Relaxed crystal structures

ZnS (P63/mmc), relaxed in r2SCAN:
{"group": "P6_3/mmc", "cell": {"a": 3.944, "c": 5.892}, "sites": [["Zn", "2c", "1/3", "2/3", 0.25], ["S", "2d", "1/3", "2/3", 0.75]]}

ZnS (P6422), relaxed in PBEsol:
{"group": "P6_422", "cell": {"a": 3.742, "c": 8.577}, "sites": [["Zn", "3c", 0.5, 0, 0], ["S", "3d", 0.5, 0, 0.5]]}
